Relaxed structures from a DFT study of H on P's site in free-standing monolayer phosphorene

They can include metastable forms and reference structures, such as a clean host or a free molecule. Learned potentials proposed many of the starting structures, and made any amorphous part.

A slab (HP143, charge -1, net moment 1 μB), relaxed in r2SCAN+rVV10:
144
Lattice="19.7268 0 0 0 27.5215 0 0 0 18" pbc="T T F"
P 0.001 26.959 7.745
P 1.702 25.557 7.87
P 18.026 25.558 7.87
P 1.653 21.032 8.039
P 18.075 21.032 8.04
P 0 22.493 7.998
P 3.294 22.504 8.023
P 6.575 22.508 8.025
P 9.864 22.505 8.028
P 13.154 22.508 8.026
P 16.434 22.504 8.025
P 8.221 25.642 8.002
P 11.508 25.642 8.003
P 4.926 25.669 7.995
P 14.803 25.67 7.996
P 3.26 27.121 7.979
P 6.583 27.12 8.004
P 9.864 27.111 8.016
P 13.145 27.12 8.005
P 16.468 27.122 7.98
P 4.916 2.718 8.077
P 8.216 2.725 8.068
P 11.512 2.725 8.069
P 14.811 2.718 8.078
P 0 4.171 8.139
P 3.277 4.194 8.096
P 6.563 4.182 8.1
P 9.864 4.191 8.088
P 13.165 4.182 8.1
P 16.451 4.194 8.097
P 1.645 7.284 8.138
P 4.935 7.298 8.124
P 8.218 7.304 8.12
P 11.509 7.304 8.12
P 14.793 7.298 8.125
P 18.083 7.284 8.139
P 0.001 8.753 8.142
P 3.284 8.758 8.137
P 6.576 8.774 8.13
P 9.864 8.77 8.132
P 13.152 8.774 8.131
P 16.443 8.759 8.138
P 1.644 11.872 8.13
P 4.931 11.876 8.13
P 8.22 11.879 8.13
P 11.507 11.879 8.131
P 14.796 11.876 8.13
P 18.084 11.872 8.131
P 0.001 13.341 8.127
P 3.286 13.343 8.127
P 6.575 13.346 8.127
P 9.864 13.349 8.126
P 13.153 13.346 8.127
P 16.442 13.343 8.128
P 1.645 16.456 8.103
P 4.932 16.456 8.105
P 8.22 16.457 8.106
P 11.508 16.456 8.106
P 14.796 16.456 8.106
P 18.083 16.456 8.103
P 0 17.925 8.086
P 3.289 17.925 8.088
P 6.576 17.925 8.091
P 9.864 17.925 8.09
P 13.153 17.925 8.092
P 16.439 17.925 8.089
P 4.934 21.035 8.055
P 8.219 21.038 8.052
P 11.51 21.038 8.052
P 14.794 21.035 8.056
P 1.633 2.698 8.217
P 18.094 2.698 8.217
H 0.003 27.45 9.079
P 1.63 24.856 9.99
P 18.099 24.856 9.991
P 3.194 0.399 10.093
P 6.568 0.39 10.096
P 9.864 0.396 10.113
P 13.16 0.391 10.097
P 16.534 0.399 10.096
P 4.89 1.816 10.132
P 14.838 1.817 10.133
P 8.214 1.859 10.136
P 11.514 1.859 10.136
P 1.643 20.247 10.143
P 18.085 20.247 10.144
P 0.001 23.374 10.056
P 3.277 23.382 10.094
P 6.565 23.366 10.099
P 9.864 23.356 10.104
P 13.163 23.366 10.1
P 16.451 23.382 10.095
P 4.927 24.844 10.084
P 8.218 24.823 10.092
P 11.51 24.823 10.092
P 14.801 24.844 10.086
P 0 4.988 10.224
P 3.298 4.981 10.194
P 6.574 4.99 10.194
P 9.864 4.992 10.183
P 13.154 4.991 10.194
P 16.43 4.982 10.195
P 1.652 6.453 10.224
P 4.932 6.462 10.206
P 8.218 6.458 10.199
P 11.509 6.459 10.2
P 14.795 6.463 10.206
P 18.076 6.454 10.225
P 0.001 9.581 10.23
P 3.289 9.583 10.226
P 6.578 9.589 10.221
P 9.864 9.59 10.222
P 13.15 9.589 10.222
P 16.438 9.583 10.227
P 1.644 11.052 10.222
P 4.931 11.056 10.22
P 8.22 11.061 10.221
P 11.507 11.061 10.221
P 14.797 11.056 10.221
P 18.084 11.052 10.222
P 0.001 14.179 10.211
P 3.287 14.179 10.212
P 6.575 14.18 10.211
P 9.864 14.181 10.211
P 13.152 14.18 10.212
P 16.441 14.179 10.212
P 1.644 15.65 10.2
P 4.931 15.65 10.201
P 14.797 15.65 10.202
P 18.084 15.65 10.2
P 8.219 15.651 10.201
P 11.509 15.65 10.202
P 0.001 18.776 10.164
P 3.286 18.776 10.167
P 6.576 18.771 10.171
P 9.864 18.774 10.169
P 13.151 18.771 10.172
P 16.442 18.775 10.168
P 4.933 20.242 10.155
P 8.219 20.242 10.152
P 11.509 20.242 10.152
P 14.795 20.242 10.156
P 1.598 1.897 10.253
P 18.13 1.898 10.255

A slab (HP143, charge -1, net moment 1 μB), relaxed in r2SCAN+rVV10:
144
Lattice="19.7268 0 0 0 27.5215 0 0 0 18" pbc="T T F"
P 16.417 27.034 7.746
P 8.232 2.741 7.845
P 11.519 2.75 7.794
P 14.811 2.754 7.784
P 13.164 4.218 7.838
P 16.459 4.228 7.85
P 11.493 25.593 7.816
P 14.777 25.561 7.795
P 18.108 25.623 7.812
P 13.147 27.049 7.758
P 9.857 27.071 7.805
P 4.961 2.702 7.938
P 18.067 2.696 7.852
P 6.577 4.198 7.901
P 9.87 4.215 7.851
P 4.936 7.307 7.949
P 8.226 7.325 7.928
P 11.517 7.327 7.921
P 14.804 7.307 7.936
P 8.199 21.032 7.944
P 11.499 21.017 7.933
P 14.803 21.036 7.939
P 0.001 22.547 7.942
P 6.561 22.511 7.931
P 9.854 22.487 7.903
P 13.143 22.488 7.898
P 16.438 22.52 7.923
P 8.203 25.611 7.856
P 4.895 25.66 7.922
P 6.574 27.094 7.876
P 19.654 27.143 7.909
P 0.029 4.112 7.96
P 3.274 4.123 7.974
P 1.647 7.278 7.975
P 18.093 7.283 7.96
P 0.008 8.751 7.984
P 3.279 8.76 7.983
P 6.574 8.785 7.96
P 9.871 8.795 7.952
P 13.167 8.788 7.957
P 16.457 8.763 7.97
P 1.643 11.882 8.003
P 4.928 11.886 7.998
P 8.219 11.892 7.991
P 11.511 11.892 7.989
P 14.801 11.887 7.992
P 18.087 11.882 7.999
P 0.002 13.352 8.006
P 3.284 13.353 8.006
P 6.571 13.356 8.001
P 9.864 13.36 7.997
P 13.158 13.358 7.998
P 16.446 13.354 8.002
P 1.639 16.47 8.003
P 4.921 16.468 8.002
P 8.21 16.463 7.995
P 11.506 16.462 7.992
P 14.799 16.466 7.994
P 18.085 16.469 7.999
P -0.002 17.941 7.987
P 3.28 17.94 7.992
P 6.566 17.933 7.987
P 9.858 17.928 7.981
P 13.151 17.93 7.979
P 16.441 17.938 7.982
P 1.635 21.073 7.969
P 4.902 21.063 7.967
P 18.093 21.068 7.954
P 3.269 22.548 7.962
P 1.594 25.723 7.958
P 3.272 27.156 7.973
P 1.655 2.626 8.115
P 13.172 0.402 9.823
P 16.448 0.385 9.812
P 18.177 1.661 9.781
P 14.816 1.849 9.835
P 9.907 0.407 9.878
P 8.285 1.879 9.917
P 11.543 1.866 9.855
P 11.502 24.823 9.927
P 14.775 24.836 9.921
P 18.057 24.882 9.945
P 6.664 0.404 9.957
P 5.048 1.873 10.019
P 16.436 4.947 9.971
P 19.716 4.945 10.04
P 3.316 4.988 10.042
P 6.598 5 9.997
P 9.879 4.992 9.959
P 13.156 4.977 9.952
P 14.804 6.436 10.005
P 18.077 6.423 10.036
P 4.95 6.465 10.027
P 8.242 6.466 10
P 11.523 6.455 9.989
P 8.213 20.243 10.045
P 11.501 20.241 10.038
P 14.791 20.251 10.042
P 3.267 23.39 10.046
P 6.572 23.366 10.004
P 9.863 23.354 9.972
P 13.144 23.357 9.965
P 16.429 23.383 9.995
P 19.701 23.414 10.022
P 4.931 24.839 10.009
P 8.224 24.824 9.958
P 1.623 24.878 10.039
P 3.411 0.429 10.078
H 0.821 0.937 10.121
P 1.639 6.422 10.053
P 0.003 9.568 10.078
P 3.29 9.573 10.076
P 6.58 9.58 10.06
P 9.869 9.583 10.054
P 13.155 9.579 10.058
P 16.443 9.57 10.068
P 1.644 11.041 10.087
P 4.933 11.046 10.08
P 14.803 11.045 10.075
P 18.087 11.04 10.082
P 8.223 11.051 10.072
P 11.513 11.053 10.071
P -0.002 14.179 10.096
P 3.284 14.179 10.096
P 6.572 14.178 10.091
P 9.863 14.179 10.087
P 13.154 14.18 10.088
P 16.441 14.18 10.092
P 1.641 15.65 10.096
P 4.928 15.649 10.093
P 8.216 15.648 10.087
P 11.508 15.649 10.085
P 14.797 15.651 10.087
P 18.083 15.651 10.093
P 3.276 18.785 10.075
P 6.565 18.778 10.067
P 9.856 18.771 10.061
P 13.151 18.776 10.058
P 16.44 18.787 10.063
P 19.72 18.788 10.071
P 1.635 20.258 10.068
P 4.923 20.252 10.062
P 18.08 20.261 10.057
P 1.828 1.925 10.254

A slab (HP143, charge -1, net moment 1 μB), relaxed in r2SCAN+rVV10:
144
Lattice="19.7268 0 0 0 27.5215 0 0 0 18" pbc="T T F"
P 16.31 26.887 7.55
P 18.175 2.701 7.723
P 14.655 25.446 7.701
P 18.06 25.555 7.707
P 13.104 27.018 7.73
P 11.56 2.727 7.836
P 14.864 2.726 7.78
P 11.422 25.596 7.823
P 8.269 2.731 7.939
P 9.914 4.198 7.919
P 13.21 4.195 7.874
P 16.537 4.16 7.922
P 11.434 21.014 7.919
P 14.752 21.02 7.903
P 18.073 21.068 7.931
P 9.805 22.507 7.909
P 13.085 22.47 7.874
P 16.395 22.497 7.887
P 8.136 25.655 7.917
P 9.812 27.096 7.86
P 19.432 27.27 7.88
P 0.096 4.144 8.022
P 6.625 4.199 7.992
P 1.675 7.276 8.041
P 4.974 7.306 8.007
P 8.263 7.311 7.982
P 11.552 7.301 7.974
P 14.844 7.286 7.986
P 18.119 7.284 8.02
P 0.035 8.748 8.035
P 3.31 8.754 8.035
P 6.616 8.78 8.002
P 9.911 8.775 7.994
P 13.202 8.758 8.001
P 16.479 8.757 8.013
P 1.653 11.875 8.033
P 4.94 11.876 8.025
P 8.232 11.882 8.014
P 11.52 11.884 8.01
P 14.805 11.884 8.017
P 18.093 11.879 8.027
P 0.01 13.345 8.024
P 3.295 13.344 8.024
P 6.582 13.345 8.017
P 16.449 13.349 8.016
P 9.873 13.352 8.01
P 13.161 13.354 8.01
P 1.631 16.471 8.004
P 4.91 16.47 8.004
P 8.19 16.47 7.995
P 11.482 16.467 7.987
P 14.777 16.466 7.985
P 18.071 16.468 7.993
P 3.27 17.942 7.997
P 6.547 17.942 7.988
P 9.834 17.935 7.978
P 13.127 17.932 7.967
P 16.423 17.933 7.97
P 19.713 17.938 7.985
P 1.621 21.088 7.973
P 4.857 21.12 7.988
P 8.141 21.066 7.951
P 3.221 22.6 7.988
P 6.515 22.563 7.966
P 19.709 22.552 7.953
P 4.805 25.768 8.036
P 6.526 27.164 7.991
P 5.008 2.709 8.068
P 3.34 4.144 8.059
P 1.478 25.96 8.194
P 3.217 27.315 8.193
P 1.71 2.666 8.26
P 18.379 1.226 9.429
P 16.451 0.19 9.616
P 13.23 0.341 9.825
P 14.918 1.77 9.802
P 11.614 1.833 9.903
P 11.464 24.813 9.942
P 14.717 24.807 9.862
P 17.995 24.864 9.867
P 9.946 0.395 9.954
P 8.336 1.887 10.029
P 13.202 4.939 10.002
P 16.494 4.917 10.045
P 9.924 4.98 10.035
P 11.466 20.245 10.035
P 14.761 20.255 10.02
P 18.051 20.262 10.035
P 13.091 23.331 9.954
P 9.815 23.357 9.996
P 16.377 23.37 9.956
P 19.637 23.409 10.035
P 8.184 24.843 10.018
P 6.686 0.431 10.095
P 0.011 4.957 10.107
P 3.371 5.025 10.126
P 6.646 5.019 10.09
P 1.671 6.432 10.13
P 11.577 6.43 10.053
P 14.849 6.394 10.06
P 18.099 6.43 10.103
P 5.004 6.497 10.102
P 8.299 6.471 10.073
P 0.02 9.581 10.125
P 3.313 9.582 10.127
P 6.608 9.584 10.106
P 9.895 9.582 10.099
P 13.178 9.577 10.102
P 16.458 9.58 10.11
P 1.664 11.05 10.128
P 18.1 11.05 10.12
P 4.959 11.051 10.12
P 8.25 11.053 10.11
P 11.536 11.05 10.105
P 14.815 11.051 10.111
P 3.284 14.185 10.113
P 6.572 14.182 10.109
P 9.859 14.188 10.104
P 13.146 14.193 10.101
P 16.433 14.192 10.105
P 19.721 14.189 10.111
P 1.639 15.655 10.103
P 4.928 15.653 10.104
P 8.211 15.655 10.098
P 11.499 15.66 10.093
P 14.788 15.662 10.09
P 18.077 15.66 10.095
P 3.256 18.791 10.084
P 6.534 18.796 10.075
P 9.819 18.78 10.067
P 13.118 18.783 10.053
P 16.41 18.79 10.051
P 19.695 18.794 10.068
P 1.612 20.26 10.066
P 4.89 20.268 10.077
P 8.18 20.259 10.056
P 6.518 23.396 10.057
P 3.195 23.45 10.082
P 4.876 24.879 10.098
P 5.103 1.943 10.185
P 1.527 24.911 10.174
P 3.419 0.546 10.305
P 1.895 2.117 10.449
H 0.823 1.187 10.45

A slab (HP143, charge -1, net moment 1 μB), relaxed in HSE06:
144
Lattice="19.7035 0 0 0 27.4992 0 0 0 18" pbc="T T F"
P 0.001 26.905 7.747
P 1.705 25.516 7.877
P 17.999 25.517 7.877
P 0 22.464 8.019
P 3.291 22.476 8.045
P 6.567 22.483 8.045
P 9.852 22.481 8.048
P 13.137 22.482 8.044
P 16.413 22.476 8.044
P 4.917 25.645 8.005
P 8.21 25.621 8.01
P 11.494 25.621 8.01
P 14.787 25.645 8.004
P 3.25 27.092 7.984
P 6.572 27.096 8.009
P 9.852 27.089 8.02
P 13.132 27.096 8.009
P 16.454 27.092 7.983
P 4.907 2.724 8.077
P 8.205 2.727 8.074
P 11.499 2.727 8.074
P 14.797 2.725 8.077
P 0 4.187 8.136
P 3.276 4.207 8.1
P 6.555 4.184 8.11
P 9.852 4.191 8.098
P 13.149 4.184 8.109
P 16.428 4.208 8.099
P 4.93 7.3 8.15
P 8.208 7.306 8.144
P 11.495 7.306 8.144
P 14.774 7.3 8.149
P 18.061 16.438 8.15
P 0 17.906 8.129
P 3.285 17.906 8.131
P 6.568 17.906 8.132
P 9.852 17.906 8.13
P 13.136 17.906 8.132
P 16.419 17.906 8.13
P 1.651 21.005 8.067
P 4.929 21.009 8.082
P 8.209 21.014 8.079
P 11.495 21.014 8.079
P 14.775 21.009 8.081
P 18.053 21.005 8.066
P 1.634 2.716 8.206
P 18.07 2.717 8.206
P 1.643 7.286 8.163
P 18.061 7.286 8.163
P 0 8.754 8.173
P 3.281 8.76 8.17
P 6.568 8.775 8.163
P 9.852 8.771 8.164
P 13.136 8.775 8.163
P 16.423 8.76 8.169
P 1.642 11.865 8.177
P 4.925 11.868 8.176
P 8.21 11.872 8.175
P 11.493 11.872 8.175
P 14.778 11.868 8.175
P 18.062 11.864 8.177
P 0 13.333 8.176
P 3.282 13.334 8.176
P 6.566 13.338 8.175
P 9.852 13.341 8.174
P 13.137 13.338 8.174
P 16.422 13.334 8.175
P 1.643 16.438 8.15
P 4.926 16.438 8.152
P 8.21 16.438 8.151
P 11.494 16.438 8.151
P 14.778 16.438 8.151
H 0.002 27.407 9.074
P 1.63 24.827 9.99
P 18.073 24.827 9.99
P 3.181 0.403 10.082
P 6.555 0.393 10.088
P 9.852 0.397 10.104
P 13.149 0.393 10.087
P 16.522 0.403 10.081
P 4.876 1.819 10.119
P 14.828 1.819 10.119
P 8.202 1.858 10.128
P 11.502 1.858 10.128
P 0 23.349 10.062
P 9.852 23.342 10.107
P 3.276 23.358 10.1
P 6.558 23.35 10.102
P 13.146 23.35 10.101
P 16.428 23.358 10.099
P 4.92 24.825 10.084
P 8.208 24.808 10.089
P 11.496 24.808 10.089
P 14.784 24.824 10.083
P 1.591 1.915 10.238
P 18.113 1.914 10.237
P 0 4.982 10.217
P 3.294 4.975 10.193
P 6.565 4.984 10.195
P 9.852 4.984 10.184
P 13.138 4.984 10.194
P 16.41 4.975 10.192
P 1.649 6.446 10.232
P 8.209 6.45 10.207
P 11.495 6.45 10.206
P 18.054 6.446 10.232
P 4.926 6.455 10.215
P 14.777 6.455 10.214
P 6.57 9.578 10.246
P 9.852 9.579 10.247
P 13.134 9.578 10.246
P 0 14.167 10.248
P 3.283 14.168 10.249
P 6.568 14.169 10.248
P 9.852 14.169 10.247
P 13.136 14.169 10.247
P 16.421 14.168 10.248
P 1.641 15.637 10.236
P 4.925 15.638 10.237
P 8.21 15.639 10.236
P 11.494 15.639 10.236
P 14.779 15.637 10.236
P 18.062 15.637 10.235
P 0 18.763 10.191
P 3.283 18.762 10.194
P 6.57 18.758 10.197
P 9.852 18.762 10.194
P 13.134 18.758 10.196
P 16.421 18.762 10.193
P 1.642 20.233 10.163
P 4.928 20.228 10.174
P 8.209 20.229 10.171
P 11.495 20.229 10.17
P 14.775 20.228 10.173
P 18.062 20.233 10.162
P 0 9.569 10.253
P 3.286 9.572 10.251
P 16.418 9.572 10.25
P 1.642 11.039 10.253
P 4.925 11.044 10.252
P 8.211 11.049 10.251
P 11.493 11.049 10.251
P 14.779 11.044 10.251
P 18.062 11.039 10.253

A slab (HP143, charge -2), relaxed in r2SCAN+rVV10:
144
Lattice="19.7268 0 0 0 27.5215 0 0 0 18" pbc="T T F"
P 0.012 27.014 7.771
P 8.207 2.744 7.918
P 11.499 2.758 7.902
P 14.799 2.762 7.906
P 9.847 4.219 7.948
P 1.63 25.585 7.917
P 4.937 25.6 7.925
P 8.235 25.601 7.905
P 11.53 25.6 7.893
P 14.842 25.63 7.933
P 18.121 25.591 7.91
P 3.285 27.064 7.921
P 6.589 27.065 7.904
P 9.882 27.068 7.879
P 13.173 27.073 7.868
P 16.496 27.089 7.933
P 4.924 2.701 7.997
P 6.545 4.195 7.991
P 13.15 4.217 7.959
P 16.425 4.266 7.958
P 8.203 7.324 8.042
P 11.497 7.336 8.027
P 14.777 7.311 8.048
P 4.914 21.042 8.03
P 8.225 21.017 8.011
P 11.532 21.025 8.012
P 1.638 21.059 8.032
P 14.834 21.052 8.031
P 18.102 21.069 8.034
P 0.011 22.534 7.979
P 3.279 22.523 7.997
P 6.579 22.486 7.986
P 9.876 22.481 7.972
P 13.175 22.501 7.989
P 16.466 22.537 8.002
P 18.028 2.701 8.12
P 3.227 4.106 8.078
P 19.716 4.11 8.084
P 1.632 7.273 8.098
P 4.912 7.299 8.066
P 18.074 7.268 8.088
P 19.716 8.74 8.1
P 3.263 8.756 8.095
P 6.548 8.777 8.076
P 9.847 8.795 8.065
P 13.143 8.802 8.061
P 16.442 8.755 8.083
P 1.635 11.88 8.105
P 4.918 11.888 8.099
P 8.208 11.893 8.09
P 11.501 11.893 8.09
P 14.797 11.883 8.093
P 18.08 11.879 8.101
P 19.721 13.35 8.094
P 3.274 13.354 8.097
P 6.562 13.357 8.095
P 9.855 13.361 8.092
P 13.153 13.354 8.092
P 16.441 13.352 8.093
P 1.639 16.471 8.086
P 4.92 16.468 8.083
P 8.216 16.462 8.077
P 11.516 16.462 8.076
P 14.811 16.468 8.082
P 18.09 16.471 8.085
P 0.001 17.942 8.052
P 3.28 17.941 8.061
P 6.57 17.93 8.062
P 9.867 17.926 8.061
P 13.162 17.931 8.061
P 16.451 17.942 8.06
P 1.609 2.608 8.154
P 13.154 0.415 9.929
H 0.786 0.701 9.903
P 3.381 0.331 10.032
P 6.637 0.371 9.989
P 9.888 0.399 9.956
P 16.494 0.456 10.022
P 4.991 1.808 10.049
P 14.807 1.845 9.96
P 8.249 1.855 9.978
P 11.513 1.867 9.959
P 9.884 23.354 10.037
P 4.949 24.818 10.03
P 8.239 24.815 10.008
P 11.522 24.827 10.002
P 14.809 24.852 10.039
P 18.076 1.904 10.134
P 6.574 4.978 10.096
P 9.855 4.987 10.059
P 13.134 4.987 10.071
P 16.396 4.951 10.082
P 4.923 6.437 10.141
P 8.212 6.452 10.11
P 11.494 6.456 10.094
P 14.775 6.457 10.118
P 6.574 18.779 10.142
P 9.873 18.773 10.138
P 13.167 18.781 10.141
P 16.457 18.79 10.149
P 8.226 20.241 10.115
P 11.518 20.244 10.116
P 4.931 20.25 10.135
P 14.809 20.255 10.134
P 0.01 23.394 10.09
P 3.287 23.369 10.088
P 6.593 23.353 10.052
P 13.173 23.372 10.055
P 16.465 23.394 10.09
P 1.651 24.858 10.072
P 18.11 24.875 10.068
P 1.712 1.73 10.229
P 19.712 4.938 10.163
P 3.284 4.96 10.154
P 1.628 6.421 10.177
P 18.058 6.407 10.162
P 3.277 9.58 10.186
P 6.563 9.586 10.172
P 9.853 9.591 10.165
P 13.137 9.589 10.163
P 16.43 9.572 10.178
P 19.717 9.571 10.189
P 1.631 11.046 10.195
P 14.79 11.049 10.18
P 18.074 11.043 10.191
P 4.918 11.054 10.187
P 8.206 11.058 10.175
P 11.496 11.065 10.176
P 3.278 14.189 10.187
P 6.568 14.189 10.182
P 9.86 14.187 10.179
P 13.155 14.185 10.179
P 16.443 14.186 10.184
P 19.724 14.186 10.187
P 1.637 15.66 10.191
P 4.923 15.658 10.181
P 8.215 15.656 10.173
P 11.509 15.654 10.171
P 14.8 15.655 10.179
P 18.084 15.658 10.189
P 0.004 18.791 10.151
P 3.281 18.786 10.15
P 1.643 20.261 10.156
P 18.096 20.265 10.157

A slab (HP143, charge -2), relaxed in r2SCAN+rVV10:
144
Lattice="19.7268 0 0 0 27.5215 0 0 0 18" pbc="T T F"
P 0.002 27.015 7.748
P 1.687 25.595 7.841
P 8.22 25.589 7.84
P 11.51 25.59 7.84
P 18.043 25.597 7.842
P 6.589 27.073 7.81
P 9.864 27.057 7.807
P 13.14 27.073 7.809
P 4.922 2.764 7.911
P 8.219 2.781 7.86
P 11.508 2.781 7.86
P 14.806 2.766 7.909
P 6.561 4.23 7.95
P 9.864 4.249 7.914
P 13.167 4.23 7.949
P 9.865 22.464 7.948
P 4.923 25.631 7.876
P 14.807 25.632 7.874
P 3.286 27.11 7.905
P 16.443 27.111 7.905
P 3.265 4.232 7.996
P 16.461 4.236 7.993
P 8.216 7.355 8.047
P 11.511 7.355 8.046
P 1.644 21.042 8.039
P 4.918 21.025 8.033
P 8.214 21.003 8.012
P 11.515 21.002 8.011
P 14.811 21.025 8.033
P 18.085 21.042 8.039
P 0.001 22.51 7.985
P 3.289 22.507 7.99
P 6.573 22.478 7.962
P 13.156 22.479 7.962
P 16.441 22.507 7.989
P 0.001 4.093 8.109
P 1.642 7.268 8.117
P 4.934 7.316 8.075
P 14.793 7.317 8.074
P 18.086 7.268 8.117
P 0.001 8.739 8.145
P 3.27 8.757 8.129
P 6.564 8.811 8.102
P 9.864 8.817 8.098
P 13.163 8.812 8.102
P 16.458 8.757 8.128
P 8.219 11.895 8.146
P 11.509 11.895 8.146
P 8.216 16.449 8.129
P 11.513 16.449 8.129
P 1.642 16.455 8.139
P 4.925 16.452 8.135
P 14.803 16.452 8.135
P 18.087 16.455 8.139
P 0.001 17.926 8.112
P 3.284 17.923 8.11
P 6.571 17.917 8.103
P 9.864 17.913 8.099
P 13.158 17.917 8.103
P 16.444 17.923 8.11
P 1.674 2.662 8.181
P 18.053 2.665 8.175
P 1.642 11.872 8.158
P 4.926 11.882 8.151
P 14.802 11.882 8.151
P 18.087 11.872 8.158
P 0.001 13.342 8.166
P 3.28 13.346 8.163
P 16.448 13.346 8.163
P 6.568 13.355 8.157
P 9.864 13.363 8.152
P 13.16 13.355 8.156
H 0.005 0.018 9.075
P 6.611 0.405 9.875
P 9.865 0.398 9.879
P 13.119 0.406 9.874
P 4.963 1.83 9.947
P 14.766 1.831 9.947
P 8.239 1.86 9.903
P 11.49 1.861 9.902
P 3.291 0.431 10.012
P 16.438 0.433 10.01
P 9.864 4.987 10.034
P 0.001 23.417 10.037
P 3.287 23.418 10.048
P 6.576 23.376 10.016
P 9.865 23.366 10
P 13.153 23.377 10.016
P 16.442 23.418 10.047
P 8.225 24.833 9.955
P 11.504 24.833 9.954
P 1.639 24.896 9.963
P 4.95 24.865 9.987
P 14.779 24.865 9.986
P 18.09 24.896 9.963
P 3.314 4.94 10.112
P 16.413 4.94 10.109
P 6.586 4.979 10.067
P 13.142 4.979 10.066
P 4.938 6.438 10.137
P 14.79 6.439 10.135
P 8.222 6.45 10.1
P 11.506 6.451 10.099
P 4.933 20.262 10.145
P 8.221 20.254 10.128
P 11.508 20.254 10.128
P 14.796 20.262 10.145
P 1.648 1.789 10.174
P 18.079 1.795 10.167
P 0 4.918 10.189
P 1.649 6.393 10.188
P 18.078 6.394 10.187
P 0.001 9.552 10.24
P 3.289 9.56 10.228
P 6.579 9.581 10.209
P 9.864 9.587 10.206
P 13.148 9.581 10.209
P 16.439 9.56 10.228
P 1.642 11.027 10.242
P 4.926 11.04 10.233
P 14.802 11.04 10.233
P 18.086 11.027 10.241
P 8.219 11.057 10.228
P 11.508 11.058 10.228
P 3.285 14.181 10.249
P 6.573 14.183 10.244
P 9.864 14.186 10.24
P 13.155 14.183 10.244
P 16.443 14.18 10.249
P 1.642 15.652 10.238
P 4.928 15.653 10.234
P 8.217 15.655 10.229
P 11.511 15.655 10.229
P 14.8 15.653 10.234
P 18.086 15.652 10.238
P 0.001 18.799 10.183
P 3.285 18.796 10.18
P 6.574 18.787 10.173
P 9.864 18.784 10.168
P 13.155 18.788 10.173
P 16.444 18.796 10.18
P 1.644 20.271 10.151
P 18.085 20.27 10.15
P 0.001 14.179 10.252

A slab (HP143, charge -2, net moment 2 μB), relaxed in r2SCAN+rVV10:
144
Lattice="19.7268 0 0 0 27.5215 0 0 0 18" pbc="T T F"
P 16.415 27.043 7.747
P 13.141 27.053 7.747
P 8.232 2.729 7.848
P 11.512 2.739 7.803
P 14.803 2.743 7.796
P 9.866 4.204 7.849
P 13.156 4.204 7.841
P 16.451 4.215 7.848
P 8.202 21.028 7.84
P 11.496 21.015 7.83
P 14.798 21.034 7.839
P 6.568 22.508 7.848
P 9.853 22.486 7.821
P 13.138 22.486 7.818
P 16.433 22.519 7.848
P 8.207 25.611 7.822
P 11.49 25.595 7.785
P 14.775 25.571 7.769
P 18.106 25.633 7.783
P 9.857 27.072 7.79
P 4.965 2.691 7.941
P 18.059 2.683 7.874
P 6.58 4.186 7.896
P 1.649 7.256 7.944
P 4.939 7.284 7.916
P 8.226 7.303 7.893
P 11.511 7.306 7.886
P 14.796 7.287 7.906
P 18.091 7.259 7.93
P 0.007 8.727 7.931
P 3.282 8.736 7.928
P 16.453 8.738 7.917
P 6.575 8.763 7.902
P 9.867 8.774 7.894
P 13.159 8.767 7.9
P 1.645 11.861 7.907
P 4.932 11.865 7.899
P 8.219 11.87 7.889
P 11.506 11.87 7.89
P 14.796 11.866 7.895
P 18.085 11.861 7.904
P 0.002 13.329 7.897
P 3.287 13.331 7.894
P 6.574 13.335 7.885
P 9.862 13.339 7.879
P 13.152 13.336 7.884
P 16.442 13.332 7.891
P 8.212 16.449 7.862
P 11.503 16.448 7.86
P 1.642 16.459 7.877
P 4.926 16.455 7.871
P 14.795 16.454 7.866
P 18.084 16.458 7.874
P -0.001 17.928 7.869
P 3.285 17.927 7.871
P 6.571 17.921 7.859
P 9.857 17.914 7.851
P 13.146 17.918 7.853
P 16.438 17.925 7.862
P 1.639 21.072 7.872
P 4.91 21.058 7.866
P 18.092 21.068 7.857
P 0.002 22.546 7.87
P 3.278 22.543 7.886
P 1.602 25.725 7.923
P 4.904 25.659 7.889
P 6.581 27.095 7.86
P 19.659 27.146 7.918
P 0.027 4.094 7.962
P 3.277 4.108 7.972
P 3.282 27.152 7.958
P 1.657 2.612 8.117
P 13.163 0.388 9.827
P 16.441 0.374 9.824
P 18.162 1.665 9.808
P 9.905 0.389 9.883
P 14.806 1.836 9.85
P 8.286 1.863 9.931
P 11.535 1.853 9.872
P 9.856 18.746 9.949
P 13.146 18.752 9.946
P 8.216 20.217 9.946
P 11.498 20.216 9.937
P 14.786 20.226 9.939
P 6.579 23.332 9.944
P 9.863 23.322 9.916
P 13.139 23.325 9.906
P 16.427 23.357 9.934
P 8.227 24.793 9.923
P 11.5 24.793 9.893
P 14.769 24.806 9.885
P 18.057 24.855 9.9
P 6.668 0.386 9.957
P 5.055 1.859 10.027
P 19.717 4.947 10.036
P 3.318 4.989 10.038
P 6.6 5.002 9.997
P 9.875 4.997 9.961
P 13.148 4.982 9.955
P 16.429 4.952 9.965
P 1.641 6.423 10.036
P 14.797 6.442 9.992
P 18.075 6.422 10.018
P 4.951 6.466 10.012
P 8.239 6.471 9.989
P 11.517 6.462 9.976
P 0.003 9.575 10.015
P 3.294 9.58 10.015
P 6.582 9.586 10.002
P 9.866 9.59 9.997
P 13.149 9.586 9.998
P 16.439 9.576 10.005
P 1.646 11.045 10.005
P 14.797 11.049 9.994
P 18.085 11.044 10
P 4.936 11.052 10.001
P 8.222 11.058 9.996
P 11.508 11.06 9.995
P -0.001 14.173 9.983
P 3.288 14.172 9.984
P 6.576 14.17 9.981
P 9.861 14.171 9.977
P 13.148 14.173 9.977
P 16.437 14.173 9.979
P 1.644 15.64 9.975
P 4.932 15.64 9.973
P 8.218 15.64 9.97
P 11.504 15.64 9.967
P 14.792 15.642 9.967
P 18.081 15.641 9.971
P 3.282 18.762 9.963
P 6.57 18.752 9.956
P 16.436 18.765 9.95
P 19.721 18.767 9.959
P 1.639 20.234 9.963
P 4.93 20.226 9.959
P 18.079 20.236 9.951
P 3.275 23.36 9.985
P 19.704 23.388 9.961
P 1.631 24.848 9.99
P 4.941 24.805 9.971
P 3.42 0.411 10.075
H 0.83 0.904 10.103
P 1.831 1.898 10.253
